Crystal record: Ca4CI4 (I4/mmm)

Ca4CI4 was derived from Cd4CCl4 (I4/mmm; itself a randomly generated crystal) by replacing Cd by Ca, then replacing Cl by I.

VASP relaxed the cell in r2SCAN, with PBE PAW potentials (C, Ca_sv, I), a 520 eV cutoff, Gaussian smearing of 0.02 eV. A copy was also relaxed with PBEsol (VASP) and the machine-learned potential PET-MAD-S 1.6+D3(BJ).

Computing times, on virtual CPUs of a shared server
Method | k-points | One run
r2SCAN (VASP) | 5×5×5 | not given
r2SCAN (GPAW) | 5×5×5 | 12 min on 6 CPUs
PBEsol (VASP) | 5×5×5 | not given
SCAN (VASP) | 5×5×5 | not given
PET-MAD-S 1.6+D3(BJ) | n/a | under 1 s on 1 CPU
One run is the wall time to compute the 9-atom cell from scratch, at fixed geometry with those k-points, plus any analysis of its bands, orbitals and charges, which differs between methods.

The cell's proportions changed by 25% as it relaxed. A machine-learned potential finds that this structure, once disturbed, distorts and gains at least 31 meV per atom. Spin-orbit coupling is left out of the properties listed below, though the crystal holds I. The formation energy's elemental references include diamond-cubic C and the I2 molecule.

The crystal is tetragonal (I4/mmm). Its primitive cell in extended XYZ format, in Å:
9
Lattice="-5.4224 0 0 0 5.4224 0 2.7112 -2.7112 -9.1322" pbc="T T T"
C -2.711 2.711 0
I 0 0 -1.869
I -2.711 0 -4.566
I 0 2.711 -4.566
I -2.711 2.711 -7.264
Ca -2.711 0 0
Ca 0 2.711 0
Ca -2.711 2.711 -2.602
Ca 0 0 -6.53

Property | r2SCAN | PBEsol | PET-MAD-S 1.6+D3(BJ)
Band gap (eV) | 0.34 | 0.00 | n/a
Formation energy (eV/atom) | −1.192 | −1.079 | −1.298
Volume per atom (Å³) | 29.83 | 28.37 | 28.83
Bulk modulus (GPa) | n/a | n/a | 39

In r2SCAN the gap is indirect; the valence edge is mainly C p; the conduction edge is mainly Ca d and Ca s.

At 0 K, PET-MAD-S 1.6+D3(BJ) finds it unstable, with imaginary vibration in a supercell of 36 atoms (down to 43i cm⁻¹).